Relaxed structures: BaInTaO5

Films of BaInTaO5 were cut with (010) or (110) faces. Each has the bulk's composition, and bare surfaces. Indices refer to the conventional cell of the ordered crystal (C2/c). The in-plane lattice was held at the bulk's, and all atoms relaxed.

BaInTaO5 (C2/c), relaxed in r2SCAN+D3(BJ)-ATM:
{"group": "C2/c", "cell": {"a": 7.164, "b": 9.783, "c": 7.684, "beta": 112.67}, "sites": [["Ba", "4e", 0, 0.3279, 0.75], ["In", "4e", 0, 0.3097, 0.25], ["O", "4e", 0, 0.0482, 0.75], ["O", "8f", 0.0945, 0.1905, 0.0828], ["O", "8f", 0.2133, 0.4415, 0.4216], ["Ta", "4a", 0, 0, 0]]}

The (010) surface of BaInTaO5 (C2/c), 9.7 Å film, relaxed in HSE06:
32
Lattice="7.7314 -0.0462 0 -2.9411 6.668 0 0 0 21.618" pbc="T T F"
O 2.221 2.405 6.499
O -1.296 4.24 6.499
Ba 1.933 -0.012 6.828
In 5.799 -0.035 7.004
O 6.84 1.461 7.418
O 1.816 5.138 7.418
O 4.328 3.299 8.008
Ta 2.389 3.113 8.149
Ta -1.464 3.532 8.149
O 0.462 3.322 8.667
O 2.496 1.37 9.013
O -1.572 5.275 9.013
O 5.923 2.59 10.122
O 2.733 4.009 10.122
Ba 5.799 -0.035 10.434
In 1.933 -0.012 10.488
In 4.328 3.299 11.13
Ba 0.462 3.322 11.184
O 0.337 0.698 11.496
O 0.587 5.947 11.496
O 3.765 1.918 12.605
O 4.891 4.681 12.605
O 5.799 -0.035 12.951
Ta 3.872 0.175 13.469
Ta 4.784 6.424 13.469
O 1.933 -0.012 13.61
O -0.579 1.827 14.2
O 1.504 4.818 14.2
In 0.462 3.322 14.614
Ba 4.328 3.299 14.79
O 4.04 0.883 15.119
O 4.616 5.716 15.119

The (010) surface of BaInTaO5 (C2/c), 9.7 Å film, relaxed in PBEsol:
32
Lattice="7.7099 0 0 -2.8932 6.6185 0 0 0 21.618" pbc="T T F"
O 2.226 2.407 6.496
O -1.265 4.211 6.496
Ba 1.927 0 6.849
In 5.782 0 7.048
O 6.881 1.479 7.475
O 1.79 5.139 7.475
O 4.336 3.309 8.006
Ta 2.405 3.116 8.154
Ta -1.443 3.503 8.154
O 0.481 3.309 8.678
O 2.523 1.369 9.013
O -1.562 5.25 9.013
O 5.941 2.597 10.122
O 2.731 4.021 10.122
Ba 5.782 0 10.43
In 1.927 0 10.495
In 4.336 3.309 11.123
Ba 0.481 3.309 11.188
O 0.323 0.712 11.496
O 0.639 5.907 11.496
O 3.74 1.94 12.605
O 4.932 4.678 12.605
O 5.782 0 12.94
Ta 3.858 0.193 13.464
Ta 4.813 6.425 13.464
O 1.927 0 13.612
O -0.618 1.83 14.143
O 1.58 4.788 14.143
In 0.481 3.309 14.57
Ba 4.336 3.309 14.769
O 4.037 0.902 15.122
O 4.635 5.716 15.122

The (010) surface of BaInTaO5 (C2/c), 9.7 Å film, relaxed in r2SCAN:
32
Lattice="7.714 0.03 0 -2.869 6.6342 0 0 0 21.618" pbc="T T F"
O 2.229 2.447 6.492
O -1.241 4.202 6.492
Ba 1.929 0.008 6.804
In 5.786 0.023 7.014
O 6.882 1.492 7.472
O 1.82 5.187 7.472
O 4.351 3.34 7.991
Ta 2.418 3.134 8.154
Ta -1.43 3.515 8.154
O 0.494 3.325 8.681
O 2.551 1.381 9.003
O -1.563 5.269 9.003
O 5.947 2.648 10.123
O 2.755 4.031 10.123
Ba 5.786 0.023 10.392
In 1.929 0.008 10.469
In 4.351 3.34 11.149
Ba 0.494 3.325 11.226
O 0.332 0.699 11.495
O 0.656 5.95 11.495
O 3.728 1.966 12.615
O 4.974 4.713 12.615
O 5.786 0.023 12.937
Ta 3.862 0.213 13.464
Ta 4.84 6.466 13.464
O 1.929 0.008 13.627
O -0.603 1.855 14.146
O 1.591 4.794 14.146
In 0.494 3.325 14.604
Ba 4.351 3.34 14.814
O 4.05 0.9 15.126
O 4.652 5.779 15.126

The (010) surface of BaInTaO5 (C2/c), 9.7 Å film, relaxed in r2SCAN+D3(BJ)-ATM:
32
Lattice="7.6836 0.0707 0 -2.8227 6.5842 0 0 0 21.618" pbc="T T F"
O 2.228 2.455 6.489
O -1.209 4.164 6.489
Ba 1.921 0.018 6.794
In 5.763 0.053 7.031
O 6.884 1.506 7.479
O 1.819 5.184 7.479
O 4.351 3.345 7.977
Ta 2.425 3.132 8.154
Ta -1.405 3.487 8.154
O 0.51 3.31 8.696
O 2.575 1.376 8.994
O -1.556 5.243 8.994
O 5.939 2.665 10.12
O 2.764 4.025 10.12
Ba 5.763 0.053 10.384
In 1.921 0.018 10.453
Ba 0.51 3.31 11.234
In 4.351 3.345 11.165
O 0.333 0.697 11.498
O 0.686 5.922 11.498
O 3.697 1.986 12.624
O 5.006 4.704 12.624
O 5.763 0.053 12.922
Ta 3.848 0.23 13.464
Ta 4.855 6.46 13.464
O 1.921 0.018 13.641
O -0.611 1.857 14.139
O 1.631 4.763 14.139
In 0.51 3.31 14.587
Ba 4.351 3.345 14.824
O 4.044 0.908 15.129
O 4.659 5.783 15.129

The (110) surface of BaInTaO5 (C2/c), 11.0 Å film, relaxed in HSE06:
32
Lattice="7.7316 -0.026 0 -1.4706 5.917 0 0 0 22.225" pbc="T T F"
O 1.462 1.101 6.593
O 5.285 2.891 6.563
Ba 5.564 5.394 6.643
O 0.857 3.903 7.122
In 1.387 5.836 7.455
O 4.803 0.271 7.735
Ta 1.194 2.343 8.098
O 7.105 1.699 8.246
Ta 5.146 2.232 8.249
O 3.174 2.542 8.367
O 5.506 4.06 9.012
O 1.769 0.374 9.233
O 1.022 3.27 9.874
In -0.549 4.597 10.064
O 5.201 1.494 10.237
Ba 3.284 4.827 10.24
Ba 1.046 1.696 11.985
O -0.871 5.029 11.988
In 4.879 1.927 12.161
O 3.308 3.253 12.351
O 4.032 0.233 12.992
O 6.556 2.438 13.213
O 1.156 3.982 13.858
Ta -0.816 4.292 13.976
O 4.956 4.798 13.979
Ta 3.136 4.181 14.127
O 0.998 0.336 14.49
In 2.943 0.688 14.77
O 3.473 2.621 15.103
Ba 6.497 1.104 15.582
O 2.868 5.423 15.632
O 6.777 3.607 15.662

The (110) surface of BaInTaO5 (C2/c), 11.0 Å film, relaxed in PBEsol:
32
Lattice="7.7099 0 0 -1.4466 5.8899 0 0 0 22.225" pbc="T T F"
O 1.458 1.106 6.596
O 5.303 2.896 6.564
Ba 5.605 5.373 6.682
O 0.781 3.898 7.134
In 1.41 5.81 7.469
O 4.81 0.263 7.742
Ta 1.186 2.34 8.111
O 7.091 1.688 8.275
Ta 5.136 2.231 8.257
O 3.168 2.56 8.355
O 5.489 4.068 9.015
O 1.791 0.404 9.268
O 1.047 3.263 9.894
In -0.538 4.587 10.065
O 5.185 1.49 10.228
Ba 3.274 4.817 10.239
Ba 1.066 1.697 11.986
O -0.845 5.024 11.997
In 4.878 1.926 12.16
O 3.293 3.251 12.331
O 3.995 0.22 12.957
O 6.561 2.445 13.21
O 1.172 3.954 13.87
O 4.959 4.826 13.95
Ta -0.796 4.283 13.968
Ta 3.153 4.174 14.114
O 0.977 0.361 14.483
In 2.93 0.703 14.755
O 3.559 2.616 15.091
Ba 6.444 1.141 15.543
O 2.881 5.408 15.629
O 6.747 3.618 15.661

The (110) surface of BaInTaO5 (C2/c), 11.0 Å film, relaxed in r2SCAN:
32
Lattice="7.714 0.0169 0 -1.4345 5.9176 0 0 0 22.225" pbc="T T F"
O 5.336 2.891 6.542
O 1.509 1.123 6.592
Ba 5.645 5.415 6.625
O 0.832 3.932 7.118
In 1.458 5.847 7.478
O 4.843 0.283 7.752
Ta 1.224 2.371 8.089
Ta 5.179 2.259 8.244
O 7.14 1.721 8.261
O 3.207 2.572 8.35
O 5.539 4.1 8.977
O 1.823 0.394 9.269
O 1.076 3.294 9.867
In -0.511 4.61 10.053
O 5.245 1.548 10.243
Ba 3.33 4.864 10.267
Ba 1.027 1.694 11.958
O -0.889 5.01 11.982
In 4.867 1.947 12.172
O 3.281 3.263 12.358
O 3.968 0.245 12.955
O 6.531 2.474 13.248
O 1.149 3.985 13.875
Ta -0.822 4.298 13.981
O 4.931 4.854 13.964
Ta 3.133 4.186 14.136
O 0.948 0.357 14.473
In 2.899 0.71 14.747
O 3.524 2.625 15.107
Ba 6.425 1.16 15.6
O 2.847 5.435 15.633
O 6.734 3.684 15.683

The (110) surface of BaInTaO5 (C2/c), 11.0 Å film, relaxed in r2SCAN+D3(BJ)-ATM:
32
Lattice="7.6843 0.0396 0 -1.4116 5.8962 0 0 0 22.225" pbc="T T F"
O 5.481 2.846 6.549
O 1.661 1.119 6.622
Ba 5.8 5.392 6.631
O 0.964 3.914 7.133
In 1.623 5.813 7.513
O 4.981 0.271 7.798
Ta 1.384 2.365 8.123
O 7.275 1.705 8.32
Ta 5.331 2.253 8.262
O 3.355 2.583 8.379
O 5.694 4.099 8.949
O 1.973 0.425 9.303
O 1.214 3.325 9.877
In -0.366 4.635 10.066
O 5.385 1.571 10.296
Ba 3.523 4.841 10.3
Ba 0.836 1.71 11.925
O -1.026 4.98 11.929
In 4.725 1.916 12.159
O 3.145 3.227 12.348
O 3.798 0.23 12.922
O 6.349 2.492 13.276
O 1.004 3.969 13.846
O 4.769 4.886 13.905
Ta -0.972 4.298 13.963
Ta 2.975 4.186 14.102
O 0.79 0.384 14.427
In 2.735 0.739 14.712
O 3.395 2.637 15.092
Ba 6.244 1.199 15.594
O 2.698 5.433 15.603
O 6.562 3.744 15.676
